Relaxed structures: Im-3m Nb(110) on I4/mcm TlSe(110)

11 cells of Nb(110) on 2 of TlSe(110), with [3-3-1] along [001]; the film is strained by −0.9% and −4.3% in the plane and +4.2% along its normal. The learned potential PET-MAD placed the film on the substrate, for up to three pairs of terminations. DFT then relaxed up to 6 Å on each side of the interface, with the rest of the substrate held and the rest of the film rigid, and the same atoms of each slab alone.

The interface (Nb55Se32Tl32), relaxed in r2SCAN+rVV10:
119
Lattice="3.7042 5.9855 0 -9.6716 5.9855 0 0 0 48" pbc="T T F"
Tl -3.952 4.391 7.316
Tl -6.936 10.376 7.316
Se -2.395 1.482 7.784
Se -5.379 7.468 7.784
Tl -1.359 2.881 9.811
Se -2.357 5.426 9.847
Tl -6.474 6.093 9.801
Tl 0.214 6.093 9.801
Tl -4.343 8.866 9.811
Se -5.34 11.412 9.847
Se -5.476 3.537 9.883
Se 1.212 3.537 9.883
Se -5.408 7.473 11.864
Se 1.28 7.473 11.864
Tl 0.926 1.496 12.724
Tl -3.91 4.489 12.724
Tl 2.778 4.489 12.724
Tl -2.058 7.482 12.724
Se -7.254 4.489 13.523
Se -0.566 4.489 13.523
Se -0.679 0.42 15.567
Se -4.156 2.572 15.567
Tl -1.492 2.993 15.567
Tl -6.328 5.986 15.567
Tl 0.36 5.986 15.567
Se -3.663 6.406 15.567
Se -7.14 8.558 15.567
Tl -4.476 8.978 15.567
Se -7.254 4.489 17.612
Se -0.566 4.489 17.612
Tl 0.926 1.496 18.411
Tl -3.91 4.489 18.411
Tl 2.778 4.489 18.411
Tl -2.058 7.482 18.411
Se -2.418 1.496 19.21
Se -5.402 7.482 19.21
Tl -1.492 2.993 21.254
Se -5.515 3.413 21.254
Se 1.173 3.413 21.254
Se -8.992 5.565 21.254
Se -2.304 5.565 21.254
Tl -6.328 5.986 21.254
Tl 0.36 5.986 21.254
Tl -4.476 8.978 21.254
Se -2.418 1.496 23.299
Se -5.402 7.482 23.299
Tl 2.744 4.445 23.78
Tl -2.031 7.502 23.933
Tl -3.877 4.54 24.109
Tl -8.743 7.396 24.366
Se -0.896 4.135 25.521
Se -6.814 4.86 25.61
Tl 0.744 5.954 26.363
Tl -4.77 8.996 26.364
Se -0.373 8.485 26.547
Se -3.602 6.497 26.671
Se -7.348 8.749 26.763
Se 3.294 6.22 26.881
Tl -1.908 3.129 28.166
Tl -5.798 5.87 28.237
Tl -1.961 7.636 28.553
Tl -8.676 7.551 28.825
Se 0.027 5.518 29.303
Se -4.22 9.533 29.311
Nb -0.966 3.486 31.021
Nb -6.905 5.593 31.017
Nb -4.704 7.266 31.059
Nb 0.541 7.809 31.053
Nb -3.934 4.544 31.225
Nb -1.789 6.176 31.152
Nb -2.394 8.895 31.156
Nb -0.215 0.76 31.397
Nb 1.39 5.103 31.38
Nb -7.654 8.327 31.433
Nb -5.559 9.98 31.389
Nb -2.449 4.016 33.525
Nb -5.425 5.073 33.522
Nb -3.209 6.726 33.543
Nb -0.956 8.356 33.546
Nb -1.724 1.326 33.595
Nb 0.518 2.945 33.63
Nb -0.244 5.654 33.559
Nb -8.395 6.157 33.625
Nb -6.139 7.77 33.605
Nb -3.928 9.431 33.575
Nb 2.749 4.552 33.716
Nb -0.215 0.742 36.002
Nb -0.963 3.462 36.002
Nb -3.937 4.551 36.002
Nb 1.263 5.095 36.002
Nb -6.912 5.639 36.002
Nb -1.711 6.183 36.002
Nb -4.686 7.271 36.002
Nb 0.515 7.816 36.002
Nb -7.66 8.36 36.002
Nb -2.459 8.904 36.002
Nb -5.434 9.992 36.002
Nb -1.703 1.289 38.423
Nb 0.523 2.922 38.423
Nb -2.451 4.01 38.423
Nb 2.75 4.554 38.423
Nb -5.426 5.098 38.423
Nb -0.225 5.642 38.423
Nb -8.4 6.186 38.423
Nb -3.199 6.731 38.423
Nb -6.174 7.819 38.423
Nb -0.973 8.363 38.423
Nb -3.947 9.451 38.423
Nb -0.218 0.745 40.73
Nb -0.967 3.466 40.73
Nb -3.941 4.554 40.73
Nb 1.26 5.098 40.73
Nb -6.915 5.642 40.73
Nb -1.715 6.186 40.73
Nb -4.689 7.275 40.73
Nb 0.511 7.819 40.73
Nb -7.664 8.363 40.73
Nb -2.463 8.907 40.73
Nb -5.438 9.995 40.73

The strained slab of Im-3m Nb(110) alone (Nb55), relaxed in r2SCAN+rVV10:
55
Lattice="3.7042 5.9855 0 -9.6716 5.9855 0 0 0 23.04" pbc="T T F"
Nb -0.197 0.737 6.797
Nb -0.946 3.458 6.797
Nb -3.92 4.546 6.797
Nb 1.281 5.09 6.797
Nb -6.895 5.635 6.797
Nb -1.694 6.179 6.797
Nb -4.668 7.267 6.797
Nb 0.532 7.811 6.797
Nb -7.643 8.355 6.797
Nb -2.442 8.899 6.797
Nb -5.417 9.988 6.797
Nb -1.683 1.281 9.113
Nb 0.543 2.913 9.113
Nb -2.432 4.002 9.113
Nb 2.769 4.546 9.113
Nb -5.406 5.09 9.113
Nb -0.205 5.634 9.113
Nb -8.38 6.178 9.113
Nb -3.18 6.722 9.113
Nb -6.154 7.811 9.113
Nb -0.954 8.355 9.113
Nb -3.928 9.443 9.113
Nb -0.195 0.736 11.517
Nb -0.943 3.457 11.517
Nb -3.917 4.545 11.517
Nb 1.283 5.089 11.517
Nb -6.892 5.633 11.517
Nb -1.691 6.178 11.517
Nb -4.666 7.266 11.517
Nb 0.535 7.81 11.517
Nb -7.64 8.354 11.517
Nb -2.439 8.898 11.517
Nb -5.414 9.986 11.517
Nb -1.683 1.284 13.939
Nb 0.543 2.916 13.939
Nb -2.431 4.004 13.939
Nb 2.77 4.549 13.939
Nb -5.405 5.093 13.939
Nb -0.205 5.637 13.939
Nb -8.38 6.181 13.939
Nb -3.179 6.725 13.939
Nb -6.154 7.813 13.939
Nb -0.953 8.357 13.939
Nb -3.928 9.446 13.939
Nb -0.198 0.74 16.246
Nb -0.947 3.46 16.246
Nb -3.921 4.548 16.246
Nb 1.28 5.093 16.246
Nb -6.896 5.637 16.246
Nb -1.695 6.181 16.246
Nb -4.669 7.269 16.246
Nb 0.531 7.813 16.246
Nb -7.644 8.357 16.246
Nb -2.443 8.902 16.246
Nb -5.418 9.99 16.246
